Relaxed structures from a DFT study of the aqueous equilibrium [Ni(C6H5O7)(H2O)3]⁻ ⇌ [Ni(C6H5O7)(OH)(H2O)2]²⁻ + H⁺; ligand, in any protonation state: citrate

They can include metastable forms and fragments. Learned potentials proposed many of the starting structures.

A dissolved species (6 C, 15 H, 1 Ni and 12 O atoms, charge -1, triplet), relaxed in B3LYP-D4 in a continuum of water:
34
pbc="F F F"
Ni -1.244 1.324 -0.035
O 2.246 -2.712 -1.309
C 1.439 -1.878 -0.479
C 0.78 -2.779 0.61
C -0.303 -2.08 1.429
O 0.042 -1.321 2.377
O -1.509 -2.274 1.086
C 2.344 -0.816 0.181
C 2.504 0.481 -0.605
O 2.232 1.571 0.012
O 2.879 0.433 -1.799
C 0.316 -1.268 -1.368
O -0.306 -0.262 -0.934
O 0.086 -1.846 -2.455
H 1.585 -3.126 1.276
H 0.342 -3.647 0.098
H 3.338 -1.278 0.293
H 1.982 -0.59 1.187
O -2.588 1.508 -1.654
O 0.048 1.294 1.589
O -2.241 2.959 0.845
O -2.63 0.086 0.892
O 0.046 2.615 -1.069
H 0.036 0.379 1.965
H -0.09 3.544 -0.826
H -2.174 1.247 -2.493
H -1.657 3.496 1.404
H -2.267 -0.84 1.045
H 1.689 -2.908 -2.088
H -3.343 0.906 -1.549
H -2.618 3.578 0.199
H -2.883 0.42 1.766
H 0.97 2.389 -0.771
H 0.948 1.394 1.179

A dissolved species (6 C, 13 H, 1 Ni and 11 O atoms, charge -1, triplet), relaxed in B3LYP-D4 in a continuum of water:
31
pbc="F F F"
Ni -1.146 0.997 -0.283
O 0.637 0.374 0.521
C 0.969 -1.013 0.709
C 2.499 -1.136 0.544
C 3.02 -0.557 -0.782
O 2.474 0.531 -1.189
O 3.953 -1.137 -1.374
C 0.271 -1.914 -0.338
C -1.253 -1.963 -0.274
O -1.9 -0.863 -0.397
O -1.822 -3.065 -0.136
C 0.523 -1.448 2.134
O 0.971 -2.539 2.555
O -0.283 -0.701 2.762
H 2.989 -0.57 1.354
H 2.806 -2.183 0.634
H 0.549 -1.553 -1.341
H 0.659 -2.933 -0.228
O -2.914 1.727 -1.142
O -1.804 1.149 1.694
O -0.427 2.979 -0.133
O -0.231 0.889 -2.206
H -3.322 2.461 -0.654
H -0.322 1.701 -2.728
H -0.748 3.429 0.666
H -1.226 0.453 2.142
H 1.337 0.695 -0.138
H -0.677 3.558 -0.871
H 0.735 0.747 -2.109
H -2.717 0.843 1.806
H -3.602 1.043 -1.197

A dissolved species (6 C, 11 H, 1 Ni and 10 O atoms, charge -1, triplet), relaxed in B3LYP-D4 in a continuum of water:
28
pbc="F F F"
Ni -0.962 -1.181 -0.081
O 0.717 -0.124 -0.603
C 0.622 1.134 0.097
C -0.308 2.055 -0.7
C -1.738 1.584 -0.986
O -2.07 0.363 -0.804
O -2.534 2.439 -1.433
C 2.032 1.735 0.194
C 3.064 0.792 0.827
O 2.903 -0.459 0.619
O 4.015 1.285 1.473
C 0.024 0.886 1.517
O -0.647 -0.19 1.669
O 0.201 1.739 2.403
H -0.369 3.031 -0.196
H 0.159 2.24 -1.682
H 2.381 1.955 -0.829
H 2.003 2.684 0.743
O -1.222 -2.175 -1.923
O 0.213 -2.833 0.531
O -2.659 -2.194 0.64
H 1.57 -0.529 -0.228
H -1.287 -1.553 -2.666
H -0.486 -2.766 -2.149
H -0.237 -3.385 1.191
H 1.038 -2.547 0.959
H -3.385 -2.226 -0.005
H -3.038 -1.76 1.423

A dissolved species with 12 outer waters (6 C, 35 H, 1 Ni and 22 O atoms, charge -1, triplet), relaxed in B3LYP-D4 in a continuum of water:
64
pbc="F F F"
Ni -0.609 -0.918 0.262
O 1.072 0.036 -0.535
C 1.107 1.348 0.056
C 0.194 2.261 -0.765
C -1.277 1.875 -0.835
O -1.676 0.767 -0.358
O -2.059 2.692 -1.387
C 2.55 1.881 0.035
C 3.575 0.953 0.687
O 3.345 -0.303 0.603
O 4.588 1.44 1.233
C 0.579 1.268 1.519
O 0.099 0.146 1.886
O 0.614 2.291 2.227
H 0.254 3.287 -0.377
H 0.571 2.294 -1.8
H 2.856 2.003 -1.019
H 2.588 2.871 0.504
O -1.216 -1.93 -1.428
O 0.501 -2.61 0.814
O -2.317 -1.58 1.326
H 1.91 -0.402 -0.204
H -1.928 -1.5 -1.967
H -0.465 -2.07 -2.061
H -0.116 -3.3 1.166
H 1.159 -2.412 1.536
H -3.118 -1.249 0.843
H -2.329 -1.092 2.191
O 0.912 -2.309 -3.076
H 1.447 -2.862 -2.454
H 0.72 -2.887 -3.829
O 2.192 -3.654 -1.071
H 2.109 -4.62 -1.084
H 1.56 -3.343 -0.375
O 2.427 -1.958 2.575
H 3.063 -2.679 2.697
H 2.869 -1.332 1.954
O -1.527 -4.175 1.733
H -1.873 -4.798 1.076
H -2.035 -3.342 1.594
O -4.196 -0.216 -0.064
H -4.46 -0.641 -0.894
H -3.385 0.298 -0.297
O 4.684 -2.582 -0.271
H 4.358 -1.726 0.081
H 3.861 -3.027 -0.567
O 4.978 4.143 1.389
H 5.841 4.236 1.818
H 4.832 3.166 1.329
O -1.181 5.093 -2.376
H -1.494 4.226 -2.018
H -1.97 5.498 -2.763
O -1.993 -0.075 3.583
H -2.347 0.822 3.406
H -1.092 -0.001 3.189
O -4.076 1.61 -2.834
H -4.88 1.577 -2.293
H -3.393 2.024 -2.246
O -3.09 -0.933 -3.127
H -3.853 -1.526 -3.204
H -3.476 -0.027 -3.017
O -2.201 2.664 2.769
H -2.553 2.694 1.866
H -1.229 2.616 2.647

A dissolved species with 12 outer waters (6 C, 35 H, 1 Ni and 22 O atoms, charge -1, triplet), relaxed in B3LYP-D4 in a continuum of water:
64
pbc="F F F"
Ni -0.299 -0.85 -0.533
O 1.345 0.395 -0.96
C 1.23 1.537 -0.089
C 0.283 2.544 -0.746
C -1.111 2.061 -1.121
O -1.448 0.846 -0.947
O -1.892 2.913 -1.615
C 2.616 2.172 0.107
C 3.672 1.209 0.648
O 3.584 -0.009 0.264
O 4.575 1.639 1.397
C 0.65 1.075 1.279
O 0.13 -0.088 1.307
O 0.701 1.846 2.255
H 0.17 3.421 -0.091
H 0.752 2.909 -1.674
H 2.974 2.522 -0.876
H 2.535 3.048 0.76
O -0.659 -1.533 -2.472
O 0.942 -2.515 -0.292
O -1.969 -1.807 0.297
H 2.197 -0.044 -0.673
H -1.458 -1.114 -2.851
H -0.839 -2.51 -2.496
H 0.404 -3.303 -0.061
H 1.602 -2.424 0.447
H -2.73 -1.953 -0.327
H -2.323 -1.264 1.051
O -1.14 5.514 -2.044
H -1.403 4.574 -1.885
H -1.862 5.884 -2.572
O 5.847 -1.582 0.191
H 5.559 -2.43 0.56
H 5.048 -1.005 0.253
O -3.771 2.46 -3.582
H -4.637 2.76 -3.267
H -3.151 2.642 -2.835
O 2.738 -2.224 1.725
H 3.076 -1.364 1.395
H 2.106 -2.009 2.445
O -3.11 -0.147 -2.821
H -3.505 0.616 -3.296
H -2.634 0.284 -2.068
O 4.727 4.272 2.116
H 4.667 3.319 1.852
H 5.584 4.35 2.56
O -1.093 0.795 4.103
H -0.452 1.236 3.493
H -0.638 -0.035 4.329
O -1.127 -4.207 -2.457
H -1.176 -4.412 -1.495
H -2.003 -4.428 -2.809
O -4.005 -2.266 -1.419
H -3.772 -3.067 -1.914
H -3.817 -1.517 -2.038
O 0.574 -1.635 3.469
H 0.303 -1.08 2.696
H 0.002 -2.415 3.431
O -2.931 -0.247 2.29
H -3.638 -0.635 2.825
H -2.287 0.126 2.942
O -1.035 -4.347 0.291
H -1.169 -4.984 1.008
H -1.513 -3.52 0.538

A dissolved species (6 C, 10 H, 1 Ni and 10 O atoms, charge -2, triplet), relaxed in B3LYP-D4 in a continuum of water:
27
pbc="F F F"
Ni -0.083 -0.331 -1.577
O 0.106 -0.814 0.428
C -0.189 0.387 1.166
C -1.711 0.522 1.271
C -2.532 0.586 -0.023
O -2.007 0.268 -1.141
O -3.731 0.931 0.09
C 0.443 0.26 2.561
C 1.949 -0.031 2.534
O 2.383 -0.732 1.558
O 2.663 0.395 3.47
C 0.393 1.617 0.404
O 0.622 1.458 -0.84
O 0.574 2.679 1.028
H -1.955 1.412 1.869
H -2.091 -0.346 1.836
H 0.246 1.162 3.152
H -0.04 -0.586 3.079
O -0.629 -2.067 -2.432
O 1.959 -0.859 -2
O -0.353 0.258 -3.657
H 1.067 -1.006 0.676
H -1.53 -2.295 -2.165
H 2.018 -1.808 -2.196
H 2.52 -0.728 -1.218
H 0.488 0.371 -4.127
H -0.578 -0.701 -3.744

A dissolved species (6 C, 12 H, 1 Ni and 11 O atoms, charge -2, triplet), relaxed in B3LYP-D4 in a continuum of water:
30
pbc="F F F"
Ni -0.754 1.482 0.452
O 0.708 0.101 -0.004
C 0.216 -1.213 -0.319
C 0.94 -1.734 -1.562
C 0.809 -0.893 -2.836
O 1.651 -1.111 -3.745
O -0.147 -0.064 -2.938
C 0.461 -2.147 0.894
C 1.885 -2.09 1.465
O 2.438 -0.94 1.519
O 2.409 -3.147 1.883
C -1.318 -1.143 -0.522
O -1.916 -0.087 -0.125
O -1.896 -2.141 -0.993
H 0.563 -2.741 -1.804
H 2.01 -1.852 -1.334
H 0.209 -3.179 0.622
H -0.21 -1.845 1.716
O 0.414 2.925 1.209
O -0.671 0.967 2.595
O -0.724 2.11 -1.563
O -2.482 2.663 0.849
H 1.47 -0.056 0.643
H 1.329 2.806 0.919
H -0.108 1.779 2.597
H -1.483 1.211 3.066
H -0.013 2.751 -1.715
H -0.473 1.297 -2.088
H -2.238 3.584 1.031
H -3.082 2.708 0.087

A dissolved species (6 C, 12 H, 1 Ni and 11 O atoms, charge -2, triplet), relaxed in B3LYP-D4 in a continuum of water:
30
pbc="F F F"
Ni 0.779 0.32 -1.19
O -0.98 0.147 -0.29
C -0.902 -0.22 1.05
C -1.72 -1.513 1.354
C -1.109 -2.878 1.033
O -1.378 -3.826 1.818
O -0.392 -3.027 -0.007
C -1.529 0.89 1.952
C -1.031 2.287 1.608
O 0.217 2.515 1.745
O -1.854 3.143 1.193
C 0.573 -0.469 1.492
O 1.486 -0.296 0.611
O 0.812 -0.85 2.658
H -2.014 -1.532 2.412
H -2.652 -1.43 0.769
H -1.304 0.682 3.01
H -2.62 0.854 1.823
O 2.747 0.397 -2.076
O 1.119 2.374 -0.734
O -0.043 1.018 -3.04
O 0.57 -1.635 -1.955
H 0.156 -2.143 -1.186
H 0.355 1.852 -3.337
H 2.851 -0.222 -2.817
H 2.064 2.58 -0.785
H 0.086 0.399 -3.776
H 0.859 2.517 0.22
H 1.424 -2.062 -2.119
H 3.427 0.131 -1.436

A dissolved species (6 C, 10 H, 1 Ni and 10 O atoms, charge -2, triplet), relaxed in B3LYP-D4 in a continuum of water:
27
pbc="F F F"
Ni -1.26 -0.601 0.595
O -0.228 0.554 -0.784
C 1.166 0.435 -0.442
C 1.465 1.406 0.705
C 0.676 1.262 2.011
O -0.375 0.539 2.053
O 1.096 1.908 2.997
C 2.002 0.795 -1.68
C 1.657 -0.031 -2.926
O 2.56 -0.266 -3.761
O 0.442 -0.402 -3.052
C 1.459 -1.028 0.019
O 0.457 -1.714 0.408
O 2.636 -1.434 0.01
H 2.536 1.356 0.949
H 1.276 2.43 0.34
H 3.071 0.706 -1.455
H 1.804 1.852 -1.929
O -2.439 -1.476 -0.798
O -3.088 0.645 0.502
O -2.041 -1.811 2.157
H -2.735 -2.348 -0.501
H -3.3 -0.121 -0.102
H -2.998 -1.958 2.09
H -0.274 0.155 -1.71
H -1.91 -1.39 3.023
H -3.656 0.534 1.281

A dissolved species (6 C, 12 H, 1 Ni and 11 O atoms, charge -2, triplet), relaxed in B3LYP-D4 in a continuum of water:
30
pbc="F F F"
Ni 0.637 -1.246 0.36
O 0.484 0.592 -0.372
C -0.808 1.114 -0.322
C -1.3 1.488 -1.752
C -1.094 0.371 -2.768
O -0.384 0.598 -3.782
O -1.647 -0.754 -2.533
C -0.835 2.426 0.516
C -0.16 2.291 1.877
O 0.795 3.061 2.157
O -0.595 1.39 2.668
C -1.815 0.097 0.306
O -1.347 -1.034 0.68
O -3.02 0.407 0.423
H -2.37 1.749 -1.722
H -0.745 2.376 -2.085
H -1.877 2.75 0.669
H -0.32 3.21 -0.056
O 0.728 -3.236 1.172
O 2.727 -1.348 -0.068
O 1.063 -0.66 2.372
O 0.258 -2.267 -1.476
H 1.341 -3.319 1.92
H 1.027 -3.893 0.522
H 3.025 -0.502 -0.44
H 3.28 -1.482 0.719
H 1.957 -0.295 2.456
H 0.452 0.104 2.573
H -0.473 -1.766 -1.936
H 1.017 -2.22 -2.077

A dissolved species (6 C, 12 H, 1 Ni and 11 O atoms, charge -2, triplet), relaxed in B3LYP-D4 in a continuum of water:
30
pbc="F F F"
Ni -0.052 0.136 1.642
O 0.275 -0.671 -0.224
C 0.027 -0.008 -1.465
C 0.84 -0.743 -2.55
C 0.565 -2.252 -2.631
O 0.253 -2.848 -1.548
O 0.694 -2.821 -3.741
C 0.507 1.447 -1.342
C -0.303 2.337 -0.398
O -0.584 1.894 0.77
O -0.647 3.474 -0.789
C -1.491 -0.031 -1.844
O -1.79 0.46 -2.957
O -2.321 -0.531 -1.029
H 1.91 -0.626 -2.308
H 0.672 -0.283 -3.53
H 1.545 1.424 -0.972
H 0.518 1.907 -2.337
O -0.38 1.111 3.514
O 2.112 0.591 1.811
O 0.734 -1.496 2.524
O -2.04 -0.528 1.553
H 0.222 -1.65 -0.437
H -0.744 0.52 4.194
H -1.036 1.821 3.421
H 2.288 1.251 2.501
H 2.036 -0.279 2.287
H 0.441 -1.573 3.442
H -2.089 -1.437 1.887
H -2.162 -0.598 0.554

A dissolved species (6 C, 14 H, 1 Ni and 12 O atoms, charge -2, triplet), relaxed in B3LYP-D4 in a continuum of water:
33
pbc="F F F"
Ni -0.419 -1.008 1.47
O -0.705 0.357 -0.121
C -0.117 0.969 -1.28
C 1.223 1.65 -0.926
C 1.15 2.396 0.404
O 0.588 3.513 0.449
O 1.652 1.805 1.423
C 0.05 -0.056 -2.429
C 1.322 -0.908 -2.362
O 2.217 -0.71 -3.214
O 1.42 -1.78 -1.43
C -1.171 2.042 -1.737
O -2.239 2.057 -1.061
O -0.895 2.771 -2.713
H 1.473 2.348 -1.737
H 2.022 0.902 -0.868
H 0.066 0.493 -3.378
H -0.833 -0.712 -2.423
O -0.517 -2.581 0.079
O 1.659 -0.889 1.206
O -0.522 -2.211 3.068
O -2.562 -1.105 1.804
O -0.367 0.667 2.77
H -1.585 0.81 -0.071
H -1.374 -2.59 -0.372
H 0.16 -2.305 -0.618
H 1.806 -1.149 0.27
H 1.834 0.091 1.245
H -0.269 -3.11 2.816
H -3.033 -1.618 1.127
H -2.289 -1.76 2.491
H 0.381 1.234 2.453
H -0.128 0.387 3.667

A dissolved species with 12 outer waters (6 C, 34 H, 1 Ni and 22 O atoms, charge -2, triplet), relaxed in B3LYP-D4 in a continuum of water:
63
pbc="F F F"
Ni -0.993 -0.342 0.348
O 0.031 0.775 -1.082
C 1.422 0.794 -0.708
C 1.619 1.867 0.367
C 0.882 1.712 1.694
O -0.15 0.956 1.777
O 1.312 2.373 2.664
C 2.253 1.126 -1.955
C 1.991 0.181 -3.128
O 2.922 -0.012 -3.959
O 0.84 -0.336 -3.227
C 1.803 -0.607 -0.143
O 0.845 -1.29 0.346
O 2.993 -0.974 -0.177
H 2.691 1.966 0.587
H 1.293 2.831 -0.056
H 3.32 1.137 -1.709
H 1.981 2.141 -2.291
O -1.759 -1.607 -1.066
O -2.708 0.892 0.28
O -1.813 -1.515 1.91
H -1.046 -1.795 -1.693
H -3.195 0.685 -0.553
H -1.922 -2.438 1.576
H 0.04 0.274 -1.957
H -1.195 -1.536 2.679
H -3.308 0.675 1.035
O 3.258 -3.775 -0.171
H 2.402 -4.047 0.216
H 3.208 -2.792 -0.152
O -3.925 0.164 2.637
H -3.304 -0.588 2.524
H -3.381 0.835 3.109
O -2.06 2.051 3.445
H -1.514 2.241 4.237
H -1.411 1.613 2.847
O -1.868 2.397 -2.579
H -1.128 2.112 -2.012
H -2.471 1.626 -2.556
O 0.012 -0.919 3.844
H -0.408 -0.6 4.657
H 0.049 -0.133 3.257
O -1.995 -3.739 0.372
H -1.964 -2.966 -0.293
H -2.819 -4.221 0.209
O -3.395 0.038 -2.193
H -4.23 -0.372 -2.457
H -2.789 -0.706 -1.842
O 0.717 -3.89 1.166
H -0.2 -4.085 0.885
H 0.818 -2.936 0.933
O 5.41 1.058 -3.655
H 5.876 0.806 -4.466
H 4.502 0.675 -3.758
O 0.151 2.451 5.134
H 0.395 1.646 5.614
H 0.595 2.366 4.25
O 2.364 -1.483 -6.187
H 2.561 -0.954 -5.372
H 3.186 -1.459 -6.699
O -2.237 3.588 0.989
H -2.378 2.712 0.574
H -2.176 3.354 1.935

A dissolved species with 12 outer waters (6 C, 34 H, 1 Ni and 22 O atoms, charge -2, triplet), relaxed in B3LYP-D4 in a continuum of water:
63
pbc="F F F"
Ni -1.321 0.217 1.164
O -0.362 1.486 -0.206
C 1.054 1.382 0.045
C 1.406 2.295 1.222
C 0.65 2.096 2.534
O -0.329 1.3 2.619
O 1.049 2.782 3.516
C 1.807 1.825 -1.219
C 1.449 0.978 -2.439
O 2.355 0.637 -3.242
O 0.222 0.671 -2.577
C 1.398 -0.098 0.39
O 0.437 -0.825 0.805
O 2.574 -0.482 0.251
H 2.481 2.207 1.436
H 1.236 3.34 0.916
H 2.887 1.808 -1.042
H 1.517 2.866 -1.439
O -2.42 -0.768 -0.223
O -2.991 1.521 1.523
O -1.93 -1.098 2.705
H -1.902 -1.099 -0.972
H -3.7 1.318 0.854
H -2.625 -1.707 2.346
H -0.468 1.164 -1.15
H -2.335 -0.639 3.457
H -3.394 1.397 2.396
O -3.516 -2.616 1.16
H -3.137 -1.914 0.511
H -4.48 -2.539 1.118
O -0.451 2.571 5.79
H -1.104 1.877 5.619
H 0.078 2.621 4.953
O -0.911 -1.825 -2.769
H -0.456 -0.951 -2.777
H -0.526 -2.315 -3.533
O 2.816 -2.889 -1.173
H 1.882 -3.165 -1.03
H 2.866 -2.061 -0.646
O -1.926 -4.792 0.422
H -2.574 -4.109 0.703
H -1.186 -4.261 0.049
O 2.706 -2.063 -3.807
H 2.523 -1.101 -3.71
H 2.78 -2.381 -2.873
O -4.454 0.765 -0.584
H -3.685 0.096 -0.574
H -5.255 0.244 -0.426
O -1.792 3.851 0.442
H -2.359 3.247 0.961
H -1.15 3.22 0.063
O 4.929 0.347 -2.294
H 4.806 -0.087 -1.437
H 4.009 0.491 -2.624
O 0.102 -3.182 -0.612
H -0.281 -2.738 -1.411
H 0.212 -2.435 0.019
O 0.425 -3.114 -4.825
H 1.298 -2.78 -4.482
H 0.459 -4.075 -4.708
O 3.094 4.575 3.286
H 2.356 3.921 3.367
H 3.153 4.989 4.16

A dissolved species with 12 outer waters (6 C, 36 H, 1 Ni and 23 O atoms, charge -2, triplet), relaxed in B3LYP-D4 in a continuum of water:
66
pbc="F F F"
Ni 0.526 -1.048 0.125
O 0.215 0.76 -0.768
C -1.053 1.317 -0.522
C -1.83 1.567 -1.848
C -1.961 0.384 -2.803
O -1.665 0.563 -4.012
O -2.366 -0.735 -2.343
C -0.924 2.71 0.149
C -0.256 2.766 1.518
O 0.432 3.802 1.787
O -0.436 1.829 2.34
C -1.904 0.392 0.391
O -1.374 -0.709 0.767
O -3.064 0.732 0.708
H -2.85 1.901 -1.602
H -1.338 2.39 -2.384
H -1.929 3.142 0.282
H -0.384 3.373 -0.539
O 0.734 -2.927 1.123
O 2.491 -1.389 -0.567
O 1.237 -0.227 1.935
O -0.246 -2.146 -1.534
H 0.435 -2.911 2.067
H 0.171 -3.606 0.695
H 2.93 -0.705 -1.143
H 3.096 -1.525 0.177
H 2.106 0.235 1.916
H 0.592 0.492 2.15
H -1.05 -1.659 -1.854
H 0.382 -2.156 -2.302
O 3.444 1.408 2.04
H 4.375 1.222 2.227
H 3.159 2.118 2.675
O 1.106 0.726 -3.271
H 0.297 0.835 -3.807
H 0.766 0.748 -2.321
O 3.67 0.503 -2.109
H 3.331 1.216 -1.501
H 3.027 0.535 -2.841
O -3.646 -3.823 0.546
H -2.778 -4.079 0.162
H -3.908 -3 0.068
O 2.438 2.206 -0.436
H 2.818 1.958 0.433
H 1.574 1.703 -0.498
O 2.408 3.395 3.558
H 1.618 3.563 2.971
H 2.037 3.062 4.389
O -2.65 -2.222 2.614
H -2.224 -1.6 1.969
H -3.047 -2.899 2.019
O 1.434 -1.946 -3.65
H 2.334 -2.188 -3.386
H 1.399 -0.957 -3.564
O -1.076 -4.434 -0.398
H -0.872 -5.245 -0.886
H -0.811 -3.683 -0.988
O 1.277 5.646 -0.003
H 0.924 4.966 0.629
H 0.861 6.476 0.272
O -4.375 -1.412 -0.641
H -4.187 -0.752 0.056
H -3.683 -1.187 -1.311
O -0.267 -2.922 3.664
H -1.197 -2.74 3.359
H -0.292 -3.81 4.049

A dissolved species with 12 outer waters (6 C, 36 H, 1 Ni and 23 O atoms, charge -2, triplet), relaxed in B3LYP-D4 in a continuum of water:
66
pbc="F F F"
Ni 0.776 -1.245 0.274
O 0.224 0.58 -0.35
C -1.144 0.819 -0.446
C -1.555 1.163 -1.908
C -1.057 0.151 -2.926
O -0.27 0.55 -3.84
O -1.427 -1.052 -2.806
C -1.551 2.052 0.418
C -0.863 2.062 1.77
O -0.038 2.983 2.032
O -1.135 1.125 2.585
C -1.935 -0.434 0.031
O -1.255 -1.446 0.406
O -3.189 -0.421 0.034
H -2.651 1.226 -1.978
H -1.144 2.152 -2.148
H -2.641 2.064 0.569
H -1.273 2.961 -0.129
O 1.31 -3.18 0.971
O 2.85 -0.805 0.052
O 0.822 -0.704 2.346
O 0.784 -2.102 -1.687
H 0.902 -3.365 1.847
H 1.009 -3.89 0.363
H 2.92 -0.037 -0.546
H 3.188 -0.463 0.913
H 1.674 -0.257 2.563
H 0.111 -0.031 2.487
H -0.077 -1.837 -2.101
H 1.454 -1.641 -2.253
O 2.638 2.751 1.157
H 2.569 2.445 0.221
H 1.707 2.84 1.452
O 0.375 -4.726 -1.129
H 0.604 -3.874 -1.572
H 0.856 -5.423 -1.599
O 1.114 2.877 -3.629
H 1.666 2.911 -4.424
H 0.559 2.058 -3.736
O 3.265 0.479 2.436
H 3.12 1.38 2.034
H 3.965 0.569 3.1
O 2.271 -0.501 -3.344
H 2.485 0.211 -2.706
H 1.407 -0.202 -3.707
O 2.275 1.658 -1.381
H 1.378 1.303 -1.039
H 2.032 2.215 -2.153
O 0.18 -3.1 3.489
H 0.403 -2.161 3.282
H 0.761 -3.344 4.225
O -4.341 -2.848 -0.745
H -3.609 -3.451 -0.496
H -3.999 -1.972 -0.456
O -2.012 -4.081 0.292
H -1.761 -3.133 0.403
H -1.287 -4.45 -0.248
O -5.079 1.427 -0.653
H -4.35 0.797 -0.431
H -5.779 0.869 -1.02
O -0.074 1.419 5.099
H -0.441 1.349 4.182
H 0.642 2.067 5.021
O 0.297 5.195 0.437
H 1.201 5.089 0.105
H 0.144 4.384 0.984
